Relaxed structures from a DFT study of a neutral Al atom on Si's site in Cl-covered Si(001)-2×1

They can include metastable forms and reference structures, such as a clean host or a free molecule. Learned potentials proposed many of the starting structures, and made any amorphous part.

A slab (AlCl16H32Si223, net moment 0.9 μB), relaxed in r2SCAN+rVV10 with the first 64 atoms held:
272
Lattice="15.3748 0 0 0 15.3748 0 0 0 32.5" pbc="T T F"
H 1.133 1.922 6
H 2.711 1.922 6
H 4.977 1.922 6
H 6.554 1.922 6
H 8.82 1.922 6
H 10.398 1.922 6
H 12.664 1.922 6
H 14.242 1.922 6
H 1.133 5.766 6
H 2.711 5.766 6
H 4.977 5.766 6
H 6.554 5.766 6
H 8.82 5.766 6
H 10.398 5.766 6
H 12.664 5.766 6
H 14.242 5.766 6
H 1.133 9.609 6
H 2.711 9.609 6
H 4.977 9.609 6
H 6.554 9.609 6
H 8.82 9.609 6
H 10.398 9.609 6
H 12.664 9.609 6
H 14.242 9.609 6
H 1.133 13.453 6
H 2.711 13.453 6
H 4.977 13.453 6
H 6.554 13.453 6
H 8.82 13.453 6
H 10.398 13.453 6
H 12.664 13.453 6
H 14.242 13.453 6
Si 0 1.922 6.968
Si 3.844 1.922 6.968
Si 7.687 1.922 6.968
Si 11.531 1.922 6.968
Si 0 5.766 6.968
Si 3.844 5.766 6.968
Si 7.687 5.766 6.968
Si 11.531 5.766 6.968
Si 0 9.609 6.968
Si 3.844 9.609 6.968
Si 7.687 9.609 6.968
Si 11.531 9.609 6.968
Si 0 13.453 6.968
Si 3.844 13.453 6.968
Si 7.687 13.453 6.968
Si 11.531 13.453 6.968
Si 0 0 8.327
Si 3.844 0 8.327
Si 7.687 0 8.327
Si 11.531 0 8.327
Si 0 3.844 8.327
Si 3.844 3.844 8.327
Si 7.687 3.844 8.327
Si 11.531 3.844 8.327
Si 0 7.687 8.327
Si 3.844 7.687 8.327
Si 7.687 7.687 8.327
Si 11.531 7.687 8.327
Si 0 11.531 8.327
Si 3.844 11.531 8.327
Si 7.687 11.531 8.327
Si 11.531 11.531 8.327
Si 5.766 0 9.688
Si 9.608 0 9.683
Si 1.922 3.843 9.683
Si 5.765 3.843 9.689
Si 9.609 3.843 9.683
Si 13.454 3.843 9.688
Si 1.922 7.686 9.683
Si 5.766 7.686 9.689
Si 9.61 7.686 9.683
Si 13.454 7.686 9.688
Si 1.921 11.533 9.68
Si 5.766 11.53 9.688
Si 9.609 11.53 9.683
Si 13.455 11.533 9.685
Si 1.921 15.372 9.68
Si 13.454 15.371 9.685
Si 1.917 1.919 11.035
Si 5.765 1.921 11.05
Si 9.607 1.921 11.039
Si 13.456 1.917 11.043
Si 1.921 5.765 11.04
Si 9.608 5.765 11.04
Si 13.452 5.765 11.049
Si 1.916 9.612 11.033
Si 5.765 9.609 11.049
Si 9.607 9.609 11.039
Si 13.455 9.613 11.042
Si 1.919 13.453 11.039
Si 5.763 13.453 11.05
Si 9.606 13.453 11.039
Si 13.45 13.452 11.049
Si 5.766 5.765 11.051
Si 0.005 1.918 12.402
Si 3.833 1.915 12.397
Si 7.692 1.924 12.407
Si 11.53 1.914 12.393
Si 0.006 5.763 12.405
Si 3.839 5.764 12.408
Si 7.693 5.764 12.407
Si 11.526 5.764 12.404
Si 0.005 9.608 12.402
Si 3.831 9.615 12.395
Si 7.692 9.603 12.407
Si 11.531 9.615 12.392
Si 0.003 13.451 12.403
Si 3.835 13.453 12.403
Si 7.691 13.451 12.405
Si 11.521 13.452 12.404
Si 11.525 3.831 13.749
Si 11.525 7.699 13.747
Si 3.828 -0.001 13.763
Si 7.692 0.001 13.764
Si 11.516 0 13.762
Si 0.007 3.839 13.762
Si 3.825 3.834 13.756
Si 7.697 3.845 13.771
Si 0.006 7.687 13.762
Si 3.822 7.698 13.752
Si 7.696 7.683 13.769
Si 0.004 11.529 13.762
Si 3.827 11.531 13.761
Si 7.691 11.528 13.763
Si 11.515 11.53 13.761
Si 0.005 15.372 13.763
Si 5.76 0 15.103
Si 9.604 0.001 15.144
Si 1.919 3.84 15.145
Si 5.755 3.839 15.099
Si 9.626 3.842 15.133
Si 13.451 3.839 15.1
Si 1.919 7.683 15.144
Si 5.751 7.687 15.093
Si 9.627 7.683 15.13
Si 13.45 7.683 15.099
Si 1.916 11.527 15.142
Si 5.759 11.528 15.102
Si 9.604 11.525 15.143
Si 13.447 11.527 15.1
Si 1.916 15.371 15.143
Si 13.447 15.371 15.101
Si 5.694 5.77 16.419
Si 1.914 1.917 16.512
Si 5.76 1.921 16.457
Si 9.596 1.925 16.511
Si 13.444 1.918 16.452
Si 1.902 5.761 16.515
Si 9.652 5.766 16.477
Si 13.461 5.761 16.453
Si 1.912 9.606 16.51
Si 5.756 9.607 16.452
Si 9.597 9.601 16.507
Si 13.443 9.605 16.45
Si 1.913 13.449 16.51
Si 13.444 13.449 16.45
Si 5.757 13.451 16.451
Si 9.6 13.45 16.507
Si 3.866 1.917 17.842
Si 11.551 1.916 17.838
Si 15.335 1.916 17.84
Si 3.851 5.758 17.834
Al 7.66 5.752 17.845
Si 11.574 5.757 17.822
Si 15.338 5.759 17.842
Si 3.865 9.602 17.84
Si 7.648 9.621 17.848
Si 11.55 9.601 17.836
Si 15.334 9.603 17.839
Si 3.866 13.447 17.84
Si 7.648 13.447 17.839
Si 11.552 13.446 17.837
Si 15.335 13.447 17.84
Si 7.649 1.898 17.855
Si 3.879 3.838 19.202
Si 7.612 3.783 19.238
Si 11.554 3.84 19.194
Si 15.315 3.836 19.202
Si 3.875 7.681 19.2
Si 7.609 7.746 19.233
Si 11.556 7.676 19.191
Si 15.314 7.682 19.2
Si 3.875 11.526 19.199
Si 7.628 11.54 19.198
Si 11.563 11.523 19.194
Si 15.317 11.525 19.199
Si 3.877 15.369 19.201
Si 7.63 15.355 19.201
Si 11.563 15.368 19.196
Si 15.318 15.369 19.2
Si 1.911 3.833 20.464
Si 9.591 3.813 20.47
Si 1.908 7.682 20.464
Si 9.591 7.685 20.463
Si 1.909 11.524 20.465
Si 9.598 11.519 20.461
Si 1.91 15.367 20.466
Si 9.598 15.363 20.465
Si 13.433 3.833 20.644
Si 13.433 7.679 20.643
Si 5.75 11.522 20.65
Si 13.438 11.522 20.645
Si 13.439 15.366 20.646
Si 5.746 3.81 20.668
Si 5.744 7.696 20.663
Si 5.751 15.364 20.652
Si 1.91 1.912 21.796
Si 9.61 1.901 21.808
Si 1.907 5.758 21.791
Si 9.588 5.752 21.78
Si 1.907 9.603 21.795
Si 9.605 9.604 21.799
Si 1.906 13.445 21.795
Si 9.598 13.441 21.794
Si 13.437 1.912 22.041
Si 5.749 5.755 22.037
Si 13.433 5.756 22.035
Si 13.436 9.6 22.038
Si 5.745 13.444 22.047
Si 13.434 13.443 22.037
Si 5.736 1.901 22.065
Si 5.736 9.611 22.059
Si 0.081 1.911 23.279
Si 3.723 1.901 23.301
Si 7.771 1.906 23.282
Si 11.43 1.901 23.299
Si 0.078 5.756 23.275
Si 3.732 5.755 23.281
Si 7.768 5.753 23.276
Si 11.414 5.753 23.273
Si 0.079 9.6 23.279
Si 3.723 9.607 23.297
Si 7.769 9.598 23.277
Si 11.426 9.603 23.29
Si 0.075 13.443 23.277
Si 3.726 13.443 23.291
Si 7.77 13.44 23.28
Si 11.421 13.441 23.285
Si 0.692 3.835 24.493
Si 3.109 3.835 24.499
Si 8.386 3.831 24.493
Si 10.803 3.832 24.494
Si 0.692 7.676 24.492
Si 3.109 7.676 24.498
Si 8.386 7.675 24.491
Si 10.803 7.674 24.492
Si 0.683 11.523 24.497
Si 3.098 11.526 24.509
Si 8.387 11.518 24.495
Si 10.805 11.521 24.504
Si 0.682 15.362 24.498
Si 3.096 15.358 24.512
Si 8.388 15.361 24.499
Si 10.806 15.357 24.51
Cl 3.811 3.839 26.434
Cl 7.679 3.832 26.427
Cl 11.506 3.841 26.43
Cl 15.354 3.835 26.424
Cl 3.811 7.673 26.433
Cl 7.678 7.676 26.424
Cl 11.507 7.67 26.427
Cl 15.355 7.678 26.424
Cl 3.8 11.525 26.444
Cl 7.671 11.518 26.425
Cl 11.5 11.526 26.442
Cl 15.336 11.525 26.425
Cl 11.497 15.343 26.449
Cl 3.797 15.354 26.448
Cl 7.671 15.354 26.429
Cl 15.332 15.364 26.424

A slab (AlCl16H32Si223), relaxed in r2SCAN+rVV10 with the first 64 atoms held:
272
Lattice="15.3748 0 0 0 15.3748 0 0 0 32.5" pbc="T T F"
H 1.133 1.922 6
H 2.711 1.922 6
H 4.977 1.922 6
H 6.554 1.922 6
H 8.82 1.922 6
H 10.398 1.922 6
H 12.664 1.922 6
H 14.242 1.922 6
H 1.133 5.766 6
H 2.711 5.766 6
H 4.977 5.766 6
H 6.554 5.766 6
H 8.82 5.766 6
H 10.398 5.766 6
H 12.664 5.766 6
H 14.242 5.766 6
H 1.133 9.609 6
H 2.711 9.609 6
H 4.977 9.609 6
H 6.554 9.609 6
H 8.82 9.609 6
H 10.398 9.609 6
H 12.664 9.609 6
H 14.242 9.609 6
H 1.133 13.453 6
H 2.711 13.453 6
H 4.977 13.453 6
H 6.554 13.453 6
H 8.82 13.453 6
H 10.398 13.453 6
H 12.664 13.453 6
H 14.242 13.453 6
Si 0 1.922 6.968
Si 3.844 1.922 6.968
Si 7.687 1.922 6.968
Si 11.531 1.922 6.968
Si 0 5.766 6.968
Si 3.844 5.766 6.968
Si 7.687 5.766 6.968
Si 11.531 5.766 6.968
Si 0 9.609 6.968
Si 3.844 9.609 6.968
Si 7.687 9.609 6.968
Si 11.531 9.609 6.968
Si 0 13.453 6.968
Si 3.844 13.453 6.968
Si 7.687 13.453 6.968
Si 11.531 13.453 6.968
Si 0 0 8.327
Si 3.844 0 8.327
Si 7.687 0 8.327
Si 11.531 0 8.327
Si 0 3.844 8.327
Si 3.844 3.844 8.327
Si 7.687 3.844 8.327
Si 11.531 3.844 8.327
Si 0 7.687 8.327
Si 3.844 7.687 8.327
Si 7.687 7.687 8.327
Si 11.531 7.687 8.327
Si 0 11.531 8.327
Si 3.844 11.531 8.327
Si 7.687 11.531 8.327
Si 11.531 11.531 8.327
Si 1.922 0.001 9.683
Si 5.765 0.002 9.689
Si 13.453 -0.001 9.689
Si 1.922 3.846 9.683
Si 5.76 3.841 9.682
Si 9.616 3.837 9.675
Si 13.452 3.845 9.689
Si 1.922 7.688 9.684
Si 5.766 7.689 9.692
Si 9.608 7.686 9.687
Si 13.452 7.687 9.69
Si 1.922 11.53 9.683
Si 5.758 11.538 9.68
Si 9.615 11.534 9.676
Si 13.452 11.529 9.689
Si 9.61 15.373 9.683
Si 1.923 1.923 11.04
Si 9.609 1.921 11.042
Si 13.454 1.922 11.05
Si 1.925 5.767 11.043
Si 5.768 5.755 11.044
Si 9.608 5.75 11.032
Si 1.924 9.61 11.043
Si 5.767 9.625 11.042
Si 9.607 9.62 11.035
Si 1.923 13.453 11.04
Si 9.609 13.451 11.042
Si 5.768 1.924 11.052
Si 13.451 5.765 11.054
Si 13.449 9.608 11.054
Si 5.767 13.454 11.052
Si 13.453 13.452 11.05
Si 0.007 1.922 12.404
Si 3.839 1.925 12.405
Si 7.695 1.909 12.41
Si 11.526 1.922 12.405
Si 7.694 5.716 12.374
Si 0.007 5.767 12.405
Si 3.843 5.772 12.407
Si 11.52 5.77 12.407
Si 0.005 9.608 12.405
Si 3.841 9.607 12.406
Si 11.519 9.603 12.409
Si 7.689 9.659 12.374
Si 0.007 13.452 12.404
Si 3.838 13.454 12.405
Si 7.694 13.465 12.41
Si 11.525 13.451 12.406
Si 0.011 0 13.763
Si 3.836 0.002 13.764
Si 7.699 0 13.768
Si 11.523 -0.001 13.764
Si 0.012 3.845 13.764
Si 3.837 3.848 13.764
Si 7.7 3.83 13.754
Si 11.522 3.846 13.764
Si 0.011 7.687 13.767
Si 3.816 7.69 13.779
Al 7.705 7.687 13.775
Si 11.538 7.686 13.782
Si 0.011 11.53 13.764
Si 3.837 11.53 13.763
Si 7.699 11.544 13.754
Si 11.521 11.528 13.764
Si 1.924 0.001 15.143
Si 5.766 0.001 15.105
Si 9.612 -0.001 15.146
Si 13.455 0 15.103
Si 1.925 3.845 15.143
Si 5.771 3.85 15.101
Si 9.61 3.848 15.143
Si 13.455 3.844 15.102
Si 1.909 7.689 15.142
Si 5.711 7.691 15.134
Si 13.466 7.687 15.101
Si 1.923 11.531 15.143
Si 5.769 11.528 15.102
Si 9.608 11.524 15.143
Si 13.453 11.53 15.102
Si 9.664 7.684 15.185
Si 1.924 1.923 16.51
Si 5.767 1.927 16.451
Si 9.614 1.925 16.509
Si 13.455 1.922 16.452
Si 1.925 5.766 16.512
Si 5.754 5.768 16.462
Si 9.634 5.763 16.526
Si 13.456 5.765 16.455
Si 1.925 9.61 16.513
Si 5.752 9.61 16.463
Si 9.632 9.609 16.524
Si 13.456 9.609 16.455
Si 9.613 13.448 16.508
Si 1.924 13.453 16.51
Si 5.767 13.451 16.451
Si 13.455 13.452 16.453
Si 3.876 1.923 17.841
Si 7.66 1.924 17.838
Si 11.565 1.922 17.842
Si 15.347 1.922 17.84
Si 7.662 5.768 17.831
Si 15.348 5.764 17.841
Si 7.661 9.607 17.831
Si 15.347 9.612 17.841
Si 3.876 13.453 17.841
Si 7.66 13.451 17.838
Si 11.565 13.452 17.842
Si 15.346 13.454 17.84
Si 3.872 5.754 17.852
Si 11.574 5.751 17.856
Si 3.87 9.623 17.853
Si 11.573 9.622 17.855
Si 3.891 0.001 19.199
Si 7.646 0.001 19.195
Si 11.58 0 19.2
Si 15.333 0.001 19.2
Si 3.886 3.837 19.21
Si 7.647 3.848 19.194
Si 11.589 3.835 19.213
Si 15.333 3.842 19.202
Si 3.893 7.688 19.197
Si 7.647 7.688 19.194
Si 11.582 7.687 19.199
Si 15.334 7.688 19.198
Si 3.885 11.539 19.211
Si 7.647 11.527 19.194
Si 11.589 11.539 19.212
Si 15.333 11.534 19.202
Si 1.924 0.001 20.465
Si 9.612 0 20.462
Si 1.921 3.839 20.472
Si 9.613 3.843 20.463
Si 1.926 7.688 20.463
Si 9.613 7.687 20.461
Si 1.92 11.537 20.473
Si 9.612 11.532 20.463
Si 5.77 0 20.646
Si 5.771 3.844 20.647
Si 5.771 7.688 20.644
Si 13.457 7.688 20.648
Si 5.771 11.532 20.647
Si 13.457 0 20.65
Si 13.463 3.838 20.658
Si 13.462 11.537 20.658
Si 1.922 1.918 21.799
Si 9.612 1.922 21.791
Si 1.925 5.766 21.793
Si 9.613 5.766 21.79
Si 1.926 9.609 21.793
Si 9.614 9.609 21.789
Si 1.922 13.458 21.799
Si 9.612 13.454 21.791
Si 5.771 1.922 22.04
Si 13.46 1.918 22.049
Si 5.77 5.766 22.038
Si 13.458 5.766 22.043
Si 5.771 9.609 22.038
Si 13.459 9.609 22.043
Si 5.771 13.454 22.04
Si 13.46 13.458 22.049
Si 0.102 1.918 23.292
Si 3.753 1.921 23.281
Si 7.788 1.921 23.281
Si 11.437 1.921 23.281
Si 0.101 5.767 23.283
Si 3.753 5.766 23.28
Si 7.788 5.766 23.279
Si 11.438 5.766 23.28
Si 0.102 9.609 23.283
Si 3.753 9.609 23.28
Si 7.788 9.61 23.279
Si 11.438 9.61 23.28
Si 0.101 13.458 23.292
Si 3.753 13.454 23.281
Si 7.788 13.454 23.281
Si 11.437 13.454 23.281
Si 0.724 0.001 24.51
Si 3.14 0 24.5
Si 8.404 0 24.497
Si 10.82 0.001 24.496
Si 0.72 3.845 24.498
Si 3.137 3.844 24.495
Si 8.405 3.845 24.494
Si 10.821 3.844 24.494
Si 0.72 7.688 24.498
Si 3.137 7.688 24.495
Si 8.405 7.688 24.494
Si 10.822 7.688 24.494
Si 0.72 11.531 24.498
Si 3.137 11.531 24.495
Si 8.405 11.531 24.494
Si 10.821 11.531 24.494
Cl 0.022 0.002 26.444
Cl 3.856 0 26.43
Cl 7.698 0 26.43
Cl 11.532 0 26.428
Cl 0.015 3.848 26.432
Cl 3.845 3.844 26.427
Cl 7.698 3.844 26.428
Cl 11.529 3.843 26.427
Cl 0.014 7.688 26.431
Cl 3.846 7.687 26.428
Cl 7.698 7.688 26.427
Cl 11.53 7.688 26.427
Cl 0.015 11.529 26.432
Cl 3.845 11.531 26.427
Cl 7.698 11.532 26.427
Cl 11.53 11.532 26.427

A slab (AlCl15H32Si223), relaxed in r2SCAN+rVV10 with the first 64 atoms held:
271
Lattice="15.3748 0 0 0 15.3748 0 0 0 32.5" pbc="T T F"
H 1.133 1.922 6
H 2.711 1.922 6
H 4.977 1.922 6
H 6.554 1.922 6
H 8.82 1.922 6
H 10.398 1.922 6
H 12.664 1.922 6
H 14.242 1.922 6
H 1.133 5.766 6
H 2.711 5.766 6
H 4.977 5.766 6
H 6.554 5.766 6
H 8.82 5.766 6
H 10.398 5.766 6
H 12.664 5.766 6
H 14.242 5.766 6
H 1.133 9.609 6
H 2.711 9.609 6
H 4.977 9.609 6
H 6.554 9.609 6
H 8.82 9.609 6
H 10.398 9.609 6
H 12.664 9.609 6
H 14.242 9.609 6
H 1.133 13.453 6
H 2.711 13.453 6
H 4.977 13.453 6
H 6.554 13.453 6
H 8.82 13.453 6
H 10.398 13.453 6
H 12.664 13.453 6
H 14.242 13.453 6
Si 0 1.922 6.968
Si 3.844 1.922 6.968
Si 7.687 1.922 6.968
Si 11.531 1.922 6.968
Si 0 5.766 6.968
Si 3.844 5.766 6.968
Si 7.687 5.766 6.968
Si 11.531 5.766 6.968
Si 0 9.609 6.968
Si 3.844 9.609 6.968
Si 7.687 9.609 6.968
Si 11.531 9.609 6.968
Si 0 13.453 6.968
Si 3.844 13.453 6.968
Si 7.687 13.453 6.968
Si 11.531 13.453 6.968
Si 0 0 8.327
Si 3.844 0 8.327
Si 7.687 0 8.327
Si 11.531 0 8.327
Si 0 3.844 8.327
Si 3.844 3.844 8.327
Si 7.687 3.844 8.327
Si 11.531 3.844 8.327
Si 0 7.687 8.327
Si 3.844 7.687 8.327
Si 7.687 7.687 8.327
Si 11.531 7.687 8.327
Si 0 11.531 8.327
Si 3.844 11.531 8.327
Si 7.687 11.531 8.327
Si 11.531 11.531 8.327
Si 1.922 0 9.682
Si 5.766 0 9.687
Si 9.609 0 9.681
Si 13.453 0 9.687
Si 1.922 3.844 9.682
Si 5.766 3.844 9.687
Si 9.609 3.844 9.681
Si 13.453 3.844 9.687
Si 1.922 7.687 9.682
Si 5.766 7.687 9.687
Si 9.609 7.687 9.681
Si 13.453 7.687 9.687
Si 1.922 11.531 9.682
Si 5.766 11.531 9.687
Si 9.609 11.531 9.681
Si 13.453 11.531 9.687
Si 1.922 1.922 11.039
Si 5.766 1.922 11.048
Si 9.609 1.922 11.037
Si 13.452 1.923 11.047
Si 1.922 5.766 11.038
Si 5.766 5.766 11.048
Si 9.609 5.766 11.037
Si 13.453 5.766 11.048
Si 1.922 9.609 11.038
Si 5.766 9.609 11.048
Si 9.609 9.609 11.037
Si 13.452 9.609 11.048
Si 1.922 13.453 11.039
Si 5.766 13.453 11.048
Si 9.609 13.453 11.037
Si 13.452 13.452 11.047
Si 0.004 1.923 12.401
Si 3.839 1.923 12.401
Si 7.694 1.922 12.402
Si 11.525 1.923 12.401
Si 0.005 5.766 12.401
Si 3.838 5.766 12.401
Si 7.694 5.766 12.402
Si 11.524 5.766 12.401
Si 0.005 9.608 12.401
Si 3.838 9.609 12.401
Si 7.694 9.609 12.402
Si 11.524 9.609 12.401
Si 0.004 13.451 12.401
Si 3.839 13.453 12.401
Si 7.694 13.452 12.402
Si 11.525 13.452 12.401
Si 0.005 0 13.757
Si 3.837 0.001 13.76
Si 7.699 0 13.76
Si 11.521 0 13.758
Si 0.008 3.845 13.761
Si 3.835 3.845 13.761
Si 7.698 3.844 13.761
Si 11.521 3.845 13.76
Si 0.008 7.687 13.761
Si 3.835 7.688 13.761
Si 7.698 7.687 13.761
Si 11.521 7.688 13.761
Si 0.008 11.529 13.761
Si 3.835 11.531 13.761
Si 7.698 11.53 13.761
Si 11.521 11.531 13.761
Si 1.919 0 15.13
Si 5.77 0 15.1
Si 9.611 0 15.139
Si 13.449 0 15.099
Si 1.922 3.845 15.138
Si 5.767 3.845 15.1
Si 9.61 3.845 15.142
Si 13.451 3.846 15.101
Si 1.921 7.687 15.138
Si 5.767 7.687 15.1
Si 9.61 7.687 15.142
Si 13.451 7.687 15.101
Si 1.922 11.53 15.138
Si 5.767 11.53 15.1
Si 9.61 11.53 15.142
Si 13.45 11.529 15.101
Si 13.45 1.923 16.45
Si 13.449 13.452 16.45
Si 1.92 1.918 16.498
Si 5.77 1.923 16.451
Si 9.612 1.922 16.507
Si 1.922 5.767 16.506
Si 5.768 5.766 16.452
Si 9.61 5.767 16.511
Si 13.448 5.767 16.454
Si 1.922 9.608 16.506
Si 5.768 9.609 16.452
Si 9.61 9.608 16.511
Si 13.448 9.607 16.454
Si 1.92 13.457 16.498
Si 5.77 13.452 16.451
Si 9.611 13.453 16.507
Si 3.87 1.917 17.826
Si 7.663 1.924 17.84
Si 11.56 1.925 17.842
Si 15.345 1.919 17.83
Si 3.874 5.766 17.836
Si 7.659 5.767 17.842
Si 11.558 5.77 17.848
Si 15.344 5.766 17.836
Si 3.874 9.608 17.836
Si 7.659 9.608 17.842
Si 11.558 9.605 17.848
Si 15.344 9.609 17.835
Si 11.56 13.449 17.842
Si 3.87 13.458 17.826
Si 7.663 13.451 17.84
Si 15.345 13.455 17.83
Si 3.888 0 19.192
Si 7.645 0 19.196
Si 11.578 0 19.196
Si 15.331 0 19.192
Si 3.881 3.835 19.182
Si 7.652 3.846 19.202
Si 11.573 3.847 19.206
Si 15.331 3.84 19.188
Si 3.891 7.687 19.198
Si 7.646 7.688 19.205
Si 11.566 7.687 19.219
Si 15.327 7.687 19.195
Si 3.881 11.539 19.182
Si 7.652 11.529 19.202
Si 11.573 11.528 19.206
Si 15.331 11.535 19.188
Si 1.922 0 20.458
Si 9.612 0 20.461
Si 1.92 3.84 20.455
Si 9.613 3.857 20.486
Si 1.92 7.687 20.458
Si 9.598 7.687 20.496
Si 1.92 11.534 20.455
Si 9.612 11.518 20.486
Si 5.766 0 20.641
Si 13.456 0 20.642
Si 5.756 3.828 20.623
Si 13.461 3.841 20.641
Si 5.769 7.687 20.649
Si 5.757 11.547 20.623
Si 13.461 11.534 20.641
Si 13.456 7.687 20.651
Si 1.923 1.921 21.786
Si 9.612 1.92 21.793
Si 1.916 5.763 21.781
Si 9.596 5.774 21.843
Si 1.916 9.612 21.781
Si 9.596 9.601 21.843
Si 1.923 13.453 21.786
Si 9.612 13.455 21.793
Si 5.766 1.919 22.035
Si 13.458 1.92 22.035
Si 5.753 5.739 22.009
Si 13.464 5.757 22.036
Si 5.753 9.636 22.009
Si 13.464 9.618 22.036
Si 5.766 13.455 22.035
Si 13.457 13.454 22.035
Si 0.099 1.921 23.277
Si 3.748 1.92 23.275
Si 7.784 1.9 23.281
Si 11.441 1.92 23.278
Si 7.719 5.68 23.302
Si 0.103 5.767 23.285
Si 3.748 5.753 23.256
Si 11.465 5.774 23.299
Si 0.103 9.608 23.284
Si 3.748 9.621 23.256
Si 11.465 9.601 23.299
Si 7.719 9.695 23.302
Si 0.099 13.454 23.277
Si 3.748 13.454 23.275
Si 7.784 13.475 23.281
Si 11.441 13.455 23.278
Al 8.53 7.688 24.331
Si 0.716 0 24.492
Si 3.132 0 24.49
Si 8.408 0 24.497
Si 10.824 0 24.495
Si 0.717 3.842 24.493
Si 3.131 3.843 24.487
Si 8.412 3.8 24.491
Si 10.828 3.842 24.492
Si 0.749 7.687 24.495
Si 3.166 7.687 24.458
Si 0.716 11.533 24.493
Si 3.131 11.532 24.487
Si 10.829 11.533 24.492
Si 8.412 11.575 24.492
Si 10.988 7.687 24.584
Cl 0.01 0 26.426
Cl 3.841 0 26.423
Cl 7.7 0.001 26.43
Cl 11.534 0 26.428
Cl 0.008 3.841 26.426
Cl 7.72 3.841 26.437
Cl 11.517 3.832 26.434
Cl 3.846 3.85 26.418
Cl 3.939 7.688 26.373
Cl 11.876 7.688 26.443
Cl 0.007 11.534 26.426
Cl 3.847 11.524 26.418
Cl 7.72 11.534 26.437
Cl 11.518 11.543 26.434
Cl 0.13 7.687 26.458
